Relaxed structures: P-4m2 InGaSb2(100) [zincblende (110)] on R-3m SnSb2Te4(0001)

6 cells of InGaSb2(100) on 10 of SnSb2Te4(0001), with [011] along [10-10]; the film is strained by −0.8% and −3.8% in the plane and +2.0% along its normal. The learned potential PET-MAD placed the film on the substrate, for up to three pairs of terminations. DFT then relaxed up to 6 Å on each side of the interface, with the rest of the substrate held and the rest of the film rigid, and the same atoms of each slab alone.

The interface (30 Ga, 30 In, 100 Sb, 20 Sn and 80 Te atoms), relaxed in r2SCAN+rVV10:
260
Lattice="0 7.5049 0 -21.6647 0 0 0 0 64" pbc="T T F"
Te -19.497 1.255 7.519
Te -15.164 1.255 7.519
Te -10.831 1.255 7.519
Te -6.498 1.255 7.519
Te -2.165 1.255 7.519
Te -17.33 5.007 7.519
Te -12.997 5.007 7.519
Te -8.664 5.007 7.519
Te -4.331 5.007 7.519
Te 0.002 5.007 7.519
Sb -21.66 0.007 9.184
Sb -17.328 0.007 9.184
Sb -12.995 0.007 9.184
Sb -8.662 0.007 9.184
Sb -4.329 0.007 9.184
Sb -19.494 3.759 9.184
Sb -15.161 3.759 9.184
Sb -10.828 3.759 9.184
Sb -6.495 3.759 9.184
Sb -2.162 3.759 9.184
Te -17.333 2.504 11.167
Te -13.001 2.504 11.167
Te -8.668 2.504 11.167
Te -4.335 2.504 11.167
Te -0.002 2.504 11.167
Te -19.5 6.256 11.167
Te -15.167 6.256 11.167
Te -10.834 6.256 11.167
Te -6.501 6.256 11.167
Te -2.168 6.256 11.167
Sn -19.498 1.251 13.04
Sn -15.165 1.251 13.04
Sn -10.832 1.251 13.04
Sn -6.499 1.251 13.04
Sn -2.167 1.251 13.04
Sn -17.332 5.003 13.04
Sn -12.999 5.003 13.04
Sn -8.666 5.003 13.04
Sn -4.333 5.003 13.04
Sn 0 5.003 13.04
Te -17.332 0 14.921
Te -12.999 0 14.921
Te -8.666 0 14.921
Te -4.333 0 14.921
Te 0 0 14.921
Te -19.498 3.752 14.921
Te -15.165 3.752 14.921
Te -10.832 3.752 14.921
Te -6.499 3.752 14.921
Te -2.167 3.752 14.921
Sb -17.332 2.502 16.896
Sb -12.999 2.502 16.896
Sb -8.666 2.502 16.896
Sb -4.333 2.502 16.896
Sb 0 2.502 16.896
Sb -19.498 6.254 16.896
Sb -15.165 6.254 16.896
Sb -10.832 6.254 16.896
Sb -6.499 6.254 16.896
Sb -2.167 6.254 16.896
Te -19.498 1.251 18.554
Te -15.165 1.251 18.554
Te -10.832 1.251 18.554
Te -6.499 1.251 18.554
Te -2.167 1.251 18.554
Te -17.332 5.003 18.554
Te -12.999 5.003 18.554
Te -8.666 5.003 18.554
Te -4.333 5.003 18.554
Te 0 5.003 18.554
Te -17.332 0 21.63
Te -12.999 0 21.63
Te -8.666 0 21.63
Te -4.333 0 21.63
Te 0 0 21.63
Te -19.498 3.752 21.63
Te -15.165 3.752 21.63
Te -10.832 3.752 21.63
Te -6.499 3.752 21.63
Te -2.167 3.752 21.63
Sb -17.332 2.502 23.288
Sb -12.999 2.502 23.288
Sb -8.666 2.502 23.288
Sb -4.333 2.502 23.288
Sb 0 2.502 23.288
Sb -19.498 6.254 23.288
Sb -15.165 6.254 23.288
Sb -10.832 6.254 23.288
Sb -6.499 6.254 23.288
Sb -2.167 6.254 23.288
Te -19.498 1.251 25.263
Te -15.165 1.251 25.263
Te -10.832 1.251 25.263
Te -6.499 1.251 25.263
Te -2.167 1.251 25.263
Te -17.332 5.003 25.263
Te -12.999 5.003 25.263
Te -8.666 5.003 25.263
Te -4.333 5.003 25.263
Te 0 5.003 25.263
Sn -17.332 0 27.143
Sn -12.999 0 27.143
Sn -8.666 0 27.143
Sn -4.333 0 27.143
Sn 0 0 27.143
Sn -19.498 3.752 27.143
Sn -15.165 3.752 27.143
Sn -10.832 3.752 27.143
Sn -6.499 3.752 27.143
Sn -2.167 3.752 27.143
Te -13.003 2.498 28.928
Te -10.837 6.286 28.944
Te -8.673 2.509 28.997
Te -4.31 2.548 29.037
Te -19.488 6.245 29.045
Te -15.199 6.208 29.017
Te -6.487 6.278 28.989
Te -17.351 2.496 29.052
Te -0.007 2.474 29.118
Te -2.16 6.263 29.105
Sb -15.116 1.206 30.924
Sb -10.859 1.261 30.912
Sb -12.963 5.006 30.914
Sb -8.681 4.989 30.915
Sb -6.517 1.294 30.969
Sb -2.133 1.294 31.024
Sb -21.657 5.047 31.042
Sb -17.28 4.977 31.011
Sb -19.477 1.281 31.104
Sb -4.384 5.06 31.065
Te -8.712 0.065 32.499
Te -15.046 3.699 32.538
Te -10.802 3.791 32.606
Te -12.984 7.434 32.62
Te -17.183 0.026 32.682
Te -0.024 0.013 32.701
Te -6.63 3.775 32.654
Te -2.196 3.862 32.667
Te -4.456 0.058 32.791
Te -19.482 3.715 32.809
Sb -1.215 1.9 35.643
Sb -12.074 1.951 35.623
Sb -19.328 6.897 35.602
Sb -4.774 4.336 35.651
Sb -8.419 6.823 35.736
Sb -15.713 4.471 35.754
In -5.636 6.949 35.992
In -20.144 2.003 36.095
In -9.366 1.877 36.246
In -16.639 7.024 36.231
In -2.095 4.425 36.298
In -12.992 4.472 36.291
Sb -4.527 1.035 38.024
Sb -15.384 1.137 38.098
Ga -12.719 1.068 38.053
Ga -1.865 1.063 38.076
Sb -8.139 3.536 38.106
Ga -5.476 3.513 38.068
Sb -19.005 3.594 38.081
Ga -19.933 6.081 38.065
Sb -11.718 6.116 38.114
Sb -0.915 6.105 38.14
Ga -16.351 3.605 38.163
Ga -9.041 6.025 38.17
In -5.484 7.271 40.337
Sb -11.928 2.131 40.37
Sb -1.088 2.127 40.384
In -19.977 2.28 40.358
In -9.148 2.256 40.379
Sb -4.701 4.609 40.37
Sb -15.518 4.667 40.425
In -12.738 4.783 40.361
In -1.925 4.766 40.38
Sb -19.138 7.141 40.374
Sb -8.266 7.135 40.428
In -16.361 7.303 40.357
Ga -12.742 1 42.646
Ga -1.91 1 42.646
Sb -15.389 1.055 42.645
Sb -4.556 1.055 42.645
Ga -16.353 3.501 42.646
Ga -5.521 3.501 42.646
Sb -19 3.557 42.645
Sb -8.167 3.557 42.645
Ga -19.964 6.003 42.646
Ga -9.132 6.003 42.646
Sb -11.778 6.059 42.645
Sb -0.946 6.059 42.645
Sb -11.914 2.134 44.911
Sb -1.082 2.134 44.911
In -19.972 2.265 44.911
In -9.14 2.265 44.911
Sb -15.525 4.636 44.911
Sb -4.693 4.636 44.911
In -12.75 4.766 44.911
In -1.918 4.766 44.911
Sb -19.136 7.137 44.911
Sb -8.303 7.137 44.911
In -16.361 7.268 44.911
In -5.529 7.268 44.911
Ga -12.742 1 47.178
Ga -1.91 1 47.178
Sb -15.389 1.055 47.177
Sb -4.556 1.055 47.177
Ga -16.353 3.501 47.178
Ga -5.521 3.501 47.178
Sb -19 3.557 47.177
Sb -8.167 3.557 47.177
Ga -19.964 6.003 47.178
Ga -9.132 6.003 47.178
Sb -11.778 6.059 47.177
Sb -0.946 6.059 47.177
Sb -11.914 2.134 49.443
Sb -1.082 2.134 49.443
In -19.972 2.265 49.443
In -9.14 2.265 49.443
Sb -15.525 4.636 49.443
Sb -4.693 4.636 49.443
In -12.75 4.766 49.443
In -1.918 4.766 49.443
Sb -19.136 7.137 49.443
Sb -8.303 7.137 49.443
In -16.361 7.268 49.443
In -5.529 7.268 49.443
Ga -12.742 1 51.71
Ga -1.91 1 51.71
Sb -15.389 1.055 51.709
Sb -4.556 1.055 51.709
Ga -16.353 3.501 51.71
Ga -5.521 3.501 51.71
Sb -19 3.557 51.709
Sb -8.167 3.557 51.709
Ga -19.964 6.003 51.71
Ga -9.132 6.003 51.71
Sb -11.778 6.059 51.709
Sb -0.946 6.059 51.709
Sb -11.885 2.174 53.909
Sb -1.052 2.174 53.909
Sb -15.495 4.675 53.909
Sb -4.663 4.675 53.909
Sb -19.106 7.177 53.909
Sb -8.274 7.177 53.909
In -19.919 2.336 54.091
In -9.086 2.336 54.091
In -12.697 4.838 54.091
In -1.865 4.838 54.091
In -16.308 7.339 54.091
In -5.476 7.339 54.091
Ga -12.994 0.633 55.711
Ga -2.162 0.633 55.711
Ga -16.605 3.135 55.711
Ga -5.772 3.135 55.711
Ga -20.215 5.636 55.711
Ga -9.383 5.636 55.711
Sb -15.476 0.914 56.59
Sb -4.644 0.914 56.59
Sb -19.087 3.415 56.59
Sb -8.255 3.415 56.59
Sb -11.865 5.917 56.59
Sb -1.033 5.917 56.59

The strained slab of P-4m2 InGaSb2(100) [zincblende (110)] alone (30 Ga, 30 In and 60 Sb atoms), relaxed in r2SCAN+rVV10:
120
Lattice="0 7.5049 0 -21.6647 0 0 0 0 34.56" pbc="T T F"
Sb -12.088 1.879 6.787
Sb -1.255 1.878 6.787
Sb -15.699 4.38 6.787
Sb -4.866 4.38 6.786
Sb -19.309 6.881 6.787
Sb -8.477 6.881 6.787
In -20.25 1.869 7.51
In -9.418 1.87 7.51
In -13.029 4.371 7.511
In -2.197 4.371 7.51
In -16.64 6.873 7.511
In -5.808 6.873 7.511
Ga -12.732 1.025 9.229
Ga -1.9 1.025 9.229
Ga -16.343 3.526 9.229
Ga -5.511 3.526 9.229
Ga -19.954 6.028 9.229
Ga -9.121 6.028 9.229
Sb -15.392 1.055 9.31
Sb -4.56 1.055 9.31
Sb -19.003 3.557 9.31
Sb -8.171 3.557 9.31
Sb -11.781 6.059 9.31
Sb -0.949 6.059 9.31
Sb -11.947 2.102 11.55
Sb -1.115 2.103 11.55
Sb -4.726 4.604 11.55
Sb -19.169 7.106 11.55
Sb -8.337 7.106 11.55
In -20.001 2.244 11.571
In -9.169 2.245 11.571
Sb -15.558 4.604 11.55
In -12.78 4.746 11.571
In -1.947 4.746 11.571
In -16.39 7.248 11.571
In -5.558 7.248 11.571
Sb -15.409 1.037 13.826
Ga -12.762 0.981 13.828
Sb -4.576 1.037 13.826
Ga -1.93 0.981 13.828
Sb -19.019 3.539 13.826
Ga -16.373 3.483 13.828
Sb -8.187 3.539 13.826
Ga -5.54 3.483 13.828
Ga -19.984 5.984 13.828
Sb -11.798 6.04 13.826
Ga -9.151 5.984 13.828
Sb -0.965 6.04 13.826
Sb -11.934 2.116 16.093
Sb -1.102 2.116 16.093
In -19.991 2.247 16.093
In -9.159 2.247 16.093
Sb -15.545 4.617 16.093
Sb -4.712 4.617 16.093
In -12.77 4.748 16.093
In -1.938 4.748 16.093
Sb -19.155 7.119 16.093
Sb -8.323 7.119 16.093
In -16.381 7.25 16.093
In -5.548 7.25 16.093
Sb -15.409 1.037 18.358
Ga -12.762 0.981 18.359
Sb -4.576 1.037 18.358
Ga -1.93 0.981 18.359
Sb -19.019 3.539 18.358
Ga -16.373 3.483 18.359
Sb -8.187 3.539 18.358
Ga -5.54 3.483 18.359
Ga -19.984 5.984 18.359
Sb -11.798 6.04 18.358
Ga -9.151 5.984 18.359
Sb -0.965 6.04 18.358
Sb -11.934 2.116 20.625
Sb -1.102 2.116 20.625
In -19.991 2.247 20.625
In -9.159 2.247 20.625
Sb -15.545 4.617 20.625
Sb -4.712 4.617 20.625
In -12.77 4.748 20.625
In -1.938 4.748 20.625
Sb -19.155 7.119 20.625
Sb -8.323 7.119 20.625
In -16.381 7.25 20.625
In -5.548 7.25 20.625
Sb -15.409 1.037 22.89
Ga -12.762 0.981 22.891
Sb -4.576 1.037 22.89
Ga -1.93 0.981 22.891
Sb -19.019 3.539 22.89
Ga -16.373 3.483 22.891
Sb -8.187 3.539 22.89
Ga -5.54 3.483 22.891
Ga -19.984 5.984 22.891
Sb -11.798 6.04 22.89
Ga -9.151 5.984 22.891
Sb -0.965 6.04 22.89
Sb -11.904 2.155 25.09
Sb -1.072 2.155 25.09
Sb -15.515 4.657 25.09
Sb -4.683 4.657 25.09
Sb -19.126 7.159 25.09
Sb -8.294 7.159 25.09
In -19.938 2.318 25.273
In -9.106 2.318 25.273
In -12.717 4.819 25.273
In -1.885 4.819 25.273
In -16.328 7.321 25.273
In -5.495 7.321 25.273
Ga -13.014 0.615 26.892
Ga -2.181 0.615 26.892
Ga -16.624 3.116 26.892
Ga -5.792 3.116 26.892
Ga -20.235 5.618 26.892
Ga -9.403 5.618 26.892
Sb -15.496 0.895 27.771
Sb -4.664 0.895 27.771
Sb -19.107 3.397 27.771
Sb -8.274 3.397 27.771
Sb -11.885 5.899 27.771
Sb -1.053 5.899 27.771

The interface (30 Ga, 30 In, 100 Sb, 20 Sn and 80 Te atoms), relaxed in r2SCAN+rVV10:
260
Lattice="0 7.5049 0 -21.6647 0 0 0 0 64" pbc="T T F"
Te -19.497 1.255 7.322
Te -15.164 1.255 7.322
Te -10.831 1.255 7.322
Te -6.498 1.255 7.322
Te -2.165 1.255 7.322
Te -17.33 5.007 7.322
Te -12.997 5.007 7.322
Te -8.664 5.007 7.322
Te -4.331 5.007 7.322
Te 0.002 5.007 7.322
Sb -21.66 0.007 8.988
Sb -17.328 0.007 8.988
Sb -12.995 0.007 8.988
Sb -8.662 0.007 8.988
Sb -4.329 0.007 8.988
Sb -19.494 3.759 8.988
Sb -15.161 3.759 8.988
Sb -10.828 3.759 8.988
Sb -6.495 3.759 8.988
Sb -2.162 3.759 8.988
Te -17.333 2.504 10.971
Te -13.001 2.504 10.971
Te -8.668 2.504 10.971
Te -4.335 2.504 10.971
Te -0.002 2.504 10.971
Te -19.5 6.256 10.971
Te -15.167 6.256 10.971
Te -10.834 6.256 10.971
Te -6.501 6.256 10.971
Te -2.168 6.256 10.971
Sn -19.498 1.251 12.844
Sn -15.165 1.251 12.844
Sn -10.832 1.251 12.844
Sn -6.499 1.251 12.844
Sn -2.167 1.251 12.844
Sn -17.332 5.003 12.844
Sn -12.999 5.003 12.844
Sn -8.666 5.003 12.844
Sn -4.333 5.003 12.844
Sn 0 5.003 12.844
Te -17.332 0 14.725
Te -12.999 0 14.725
Te -8.666 0 14.725
Te -4.333 0 14.725
Te 0 0 14.725
Te -19.498 3.752 14.725
Te -15.165 3.752 14.725
Te -10.832 3.752 14.725
Te -6.499 3.752 14.725
Te -2.167 3.752 14.725
Sb -17.332 2.502 16.7
Sb -12.999 2.502 16.7
Sb -8.666 2.502 16.7
Sb -4.333 2.502 16.7
Sb 0 2.502 16.7
Sb -19.498 6.254 16.7
Sb -15.165 6.254 16.7
Sb -10.832 6.254 16.7
Sb -6.499 6.254 16.7
Sb -2.167 6.254 16.7
Te -19.498 1.251 18.358
Te -15.165 1.251 18.358
Te -10.832 1.251 18.358
Te -6.499 1.251 18.358
Te -2.167 1.251 18.358
Te -17.332 5.003 18.358
Te -12.999 5.003 18.358
Te -8.666 5.003 18.358
Te -4.333 5.003 18.358
Te 0 5.003 18.358
Te -17.332 0 21.434
Te -12.999 0 21.434
Te -8.666 0 21.434
Te -4.333 0 21.434
Te 0 0 21.434
Te -19.498 3.752 21.434
Te -15.165 3.752 21.434
Te -10.832 3.752 21.434
Te -6.499 3.752 21.434
Te -2.167 3.752 21.434
Sb -17.332 2.502 23.092
Sb -12.999 2.502 23.092
Sb -8.666 2.502 23.092
Sb -4.333 2.502 23.092
Sb 0 2.502 23.092
Sb -19.498 6.254 23.092
Sb -15.165 6.254 23.092
Sb -10.832 6.254 23.092
Sb -6.499 6.254 23.092
Sb -2.167 6.254 23.092
Te -19.498 1.251 25.067
Te -15.165 1.251 25.067
Te -10.832 1.251 25.067
Te -6.499 1.251 25.067
Te -2.167 1.251 25.067
Te -17.332 5.003 25.067
Te -12.999 5.003 25.067
Te -8.666 5.003 25.067
Te -4.333 5.003 25.067
Te 0 5.003 25.067
Sn -17.332 0 26.947
Sn -12.999 0 26.947
Sn -8.666 0 26.947
Sn -4.333 0 26.947
Sn 0 0 26.947
Sn -19.498 3.752 26.947
Sn -15.165 3.752 26.947
Sn -10.832 3.752 26.947
Sn -6.499 3.752 26.947
Sn -2.167 3.752 26.947
Te -17.347 2.476 28.831
Te -12.999 2.523 28.781
Te -8.659 2.511 28.812
Te -15.171 6.241 28.786
Te -10.837 6.261 28.823
Te -6.483 6.276 28.822
Te -21.66 2.497 28.865
Te -4.33 2.51 28.875
Te -19.51 6.249 28.859
Te -2.16 6.25 28.874
Sb -19.492 1.246 30.828
Sb -15.143 1.244 30.754
Sb -10.845 1.241 30.756
Sb -6.513 1.287 30.83
Sb -2.16 1.268 30.839
Sb -17.313 4.967 30.77
Sb -13.015 5.008 30.763
Sb -8.668 5.029 30.754
Sb -4.338 5.016 30.843
Sb -21.659 5.025 30.863
Te -12.983 0.019 32.446
Te -8.744 0.016 32.43
Te -15.156 3.695 32.437
Te -10.832 3.809 32.358
Te -17.246 7.48 32.39
Te -21.657 0.001 32.541
Te -4.362 0.056 32.491
Te -19.44 3.772 32.498
Te -6.536 3.781 32.503
Te -2.192 3.77 32.501
Sb -0.011 3.056 35.65
Sb -18.116 0.575 35.749
Sb -7.172 0.561 35.701
Sb -14.457 5.607 35.667
Sb -3.626 5.555 35.672
Sb -10.87 2.975 35.762
Ga -1.138 5.275 36.54
Ga -15.604 0.306 36.581
Ga -4.699 0.281 36.597
Ga -19.214 2.811 36.598
Ga -8.355 2.754 36.583
Ga -11.974 5.251 36.563
In -0.856 1.969 38.146
In -15.315 4.482 38.14
In -11.714 1.922 38.245
In -4.471 4.46 38.156
In -18.953 6.984 38.218
In -8.086 6.958 38.153
Sb -14.504 1.825 38.423
Sb -3.632 1.818 38.434
Sb -18.099 4.34 38.417
Sb -7.258 4.307 38.4
Sb -10.873 6.777 38.407
Sb -0.07 6.805 38.4
Sb -7.162 0.671 40.538
Sb -21.603 3.179 40.537
Sb -14.386 5.681 40.535
Sb -3.556 5.676 40.542
Ga -15.346 0.637 40.644
Ga -4.508 0.631 40.644
Sb -17.996 0.694 40.568
Ga -8.104 3.137 40.636
Ga -18.95 3.151 40.638
Sb -10.758 3.178 40.571
Ga -11.73 5.63 40.644
Ga -0.904 5.638 40.639
Sb -14.501 1.792 42.864
Sb -3.668 1.792 42.864
In -11.726 1.923 42.865
In -0.894 1.923 42.865
Sb -18.111 4.294 42.864
Sb -7.279 4.294 42.864
In -15.337 4.425 42.865
In -4.504 4.425 42.865
Sb -10.89 6.796 42.864
Sb -0.058 6.796 42.864
In -18.948 6.926 42.865
In -8.115 6.926 42.865
Sb -17.975 0.714 45.13
Ga -15.329 0.658 45.131
Sb -7.143 0.714 45.13
Ga -4.497 0.658 45.131
Sb -21.586 3.215 45.13
Ga -18.94 3.159 45.131
Sb -10.754 3.215 45.13
Ga -8.107 3.159 45.131
Sb -14.365 5.717 45.13
Ga -11.718 5.661 45.131
Sb -3.532 5.717 45.13
Ga -0.886 5.661 45.131
Sb -14.501 1.792 47.396
Sb -3.668 1.792 47.396
In -11.726 1.923 47.396
In -0.894 1.923 47.396
Sb -18.111 4.294 47.396
Sb -7.279 4.294 47.396
In -15.337 4.425 47.396
In -4.504 4.425 47.396
Sb -10.89 6.796 47.396
Sb -0.058 6.796 47.396
In -18.948 6.926 47.396
In -8.115 6.926 47.396
Sb -17.975 0.714 49.662
Ga -15.329 0.658 49.663
Sb -7.143 0.714 49.662
Ga -4.497 0.658 49.663
Sb -21.586 3.215 49.662
Ga -18.94 3.159 49.663
Sb -10.754 3.215 49.662
Ga -8.107 3.159 49.663
Sb -14.365 5.717 49.662
Ga -11.718 5.661 49.663
Sb -3.532 5.717 49.662
Ga -0.886 5.661 49.663
Sb -14.501 1.792 51.928
Sb -3.668 1.792 51.928
In -11.726 1.923 51.928
In -0.894 1.923 51.928
Sb -18.111 4.294 51.928
Sb -7.279 4.294 51.928
In -15.337 4.425 51.928
In -4.504 4.425 51.928
Sb -10.89 6.796 51.928
Sb -0.058 6.796 51.928
In -18.948 6.926 51.928
In -8.115 6.926 51.928
Sb -17.939 0.736 54.182
Sb -7.106 0.736 54.182
Sb -21.549 3.237 54.182
Sb -10.717 3.237 54.182
Sb -14.328 5.739 54.182
Sb -3.495 5.739 54.182
Ga -15.282 0.691 54.254
Ga -4.449 0.691 54.254
Ga -18.892 3.193 54.254
Ga -8.06 3.193 54.254
Ga -11.671 5.695 54.254
Ga -0.839 5.695 54.254
In -11.985 1.549 55.965
In -1.152 1.549 55.965
In -15.596 4.051 55.965
In -4.763 4.051 55.965
In -19.206 6.553 55.965
In -8.374 6.553 55.965
Sb -14.645 1.569 56.696
Sb -3.813 1.569 56.696
Sb -18.256 4.07 56.696
Sb -7.424 4.07 56.696
Sb -11.035 6.572 56.696
Sb -0.202 6.572 56.696

The strained slab of P-4m2 InGaSb2(100) [zincblende (110)] alone (30 Ga, 30 In and 60 Sb atoms), relaxed in r2SCAN+rVV10:
120
Lattice="0 7.5049 0 -21.6647 0 0 0 0 34.56" pbc="T T F"
Sb -18.071 0.556 6.776
Sb -7.239 0.555 6.776
Sb -10.85 3.058 6.777
Sb -0.017 3.057 6.775
Sb -14.461 5.559 6.775
Sb -3.628 5.559 6.776
Ga -15.591 0.269 7.676
Ga -4.758 0.269 7.676
Ga -19.202 2.771 7.676
Ga -8.37 2.77 7.676
Ga -11.981 5.272 7.676
Ga -1.148 5.272 7.676
In -11.707 1.956 9.249
In -0.875 1.956 9.248
In -15.318 4.458 9.248
In -4.485 4.457 9.249
In -18.929 6.959 9.249
In -8.096 6.959 9.249
Sb -14.491 1.807 9.504
Sb -3.658 1.807 9.504
Sb -18.102 4.309 9.504
Sb -7.269 4.308 9.504
Sb -10.88 6.81 9.504
Sb -0.048 6.81 9.504
Sb -17.998 0.676 11.626
Sb -7.165 0.676 11.626
Sb -21.609 3.177 11.626
Sb -10.776 3.178 11.626
Sb -14.387 5.679 11.626
Sb -3.555 5.679 11.626
Ga -15.345 0.634 11.729
Ga -4.512 0.633 11.729
Ga -18.955 3.135 11.729
Ga -8.123 3.135 11.729
Ga -11.734 5.637 11.729
Ga -0.901 5.637 11.729
Sb -14.504 1.793 13.947
Sb -3.671 1.793 13.947
In -11.729 1.923 13.947
In -0.897 1.923 13.947
Sb -18.114 4.294 13.947
Sb -7.282 4.294 13.947
In -15.34 4.425 13.947
In -4.507 4.425 13.947
Sb -10.893 6.796 13.947
Sb -0.06 6.796 13.947
In -18.951 6.927 13.947
In -8.118 6.927 13.947
Sb -17.978 0.714 16.213
Ga -15.332 0.658 16.214
Sb -7.146 0.714 16.213
Ga -4.5 0.658 16.214
Sb -21.589 3.216 16.213
Ga -18.943 3.16 16.214
Sb -10.757 3.216 16.213
Ga -8.11 3.16 16.214
Sb -14.368 5.717 16.213
Ga -11.721 5.661 16.214
Sb -3.535 5.717 16.213
Ga -0.889 5.661 16.214
Sb -14.504 1.793 18.479
Sb -3.671 1.793 18.479
In -11.729 1.923 18.479
In -0.897 1.923 18.479
Sb -18.114 4.294 18.479
Sb -7.282 4.294 18.479
In -15.34 4.425 18.479
In -4.507 4.425 18.479
Sb -10.893 6.796 18.479
Sb -0.06 6.796 18.479
In -18.951 6.927 18.479
In -8.118 6.927 18.479
Sb -17.978 0.714 20.744
Ga -15.332 0.658 20.746
Sb -7.146 0.714 20.744
Ga -4.5 0.658 20.746
Sb -21.589 3.216 20.744
Ga -18.943 3.16 20.746
Sb -10.757 3.216 20.744
Ga -8.11 3.16 20.746
Sb -14.368 5.717 20.744
Ga -11.721 5.661 20.746
Sb -3.535 5.717 20.744
Ga -0.889 5.661 20.746
Sb -14.504 1.793 23.011
Sb -3.671 1.793 23.011
In -11.729 1.923 23.011
In -0.897 1.923 23.011
Sb -18.114 4.294 23.011
Sb -7.282 4.294 23.011
In -15.34 4.425 23.011
In -4.507 4.425 23.011
Sb -10.893 6.796 23.011
Sb -0.06 6.796 23.011
In -18.951 6.927 23.011
In -8.118 6.927 23.011
Sb -17.942 0.736 25.265
Ga -15.285 0.692 25.337
Sb -7.109 0.736 25.265
Ga -4.452 0.692 25.337
Sb -21.552 3.238 25.265
Ga -18.895 3.193 25.337
Sb -10.72 3.238 25.265
Ga -8.063 3.193 25.337
Sb -14.331 5.739 25.265
Ga -11.674 5.695 25.337
Sb -3.498 5.739 25.265
Ga -0.842 5.695 25.337
In -11.988 1.55 27.047
In -1.155 1.55 27.047
In -15.599 4.051 27.047
In -4.766 4.051 27.047
In -19.209 6.553 27.047
In -8.377 6.553 27.047
Sb -14.648 1.569 27.779
Sb -3.816 1.569 27.779
Sb -18.259 4.071 27.779
Sb -7.427 4.071 27.779
Sb -11.037 6.572 27.779
Sb -0.205 6.572 27.779
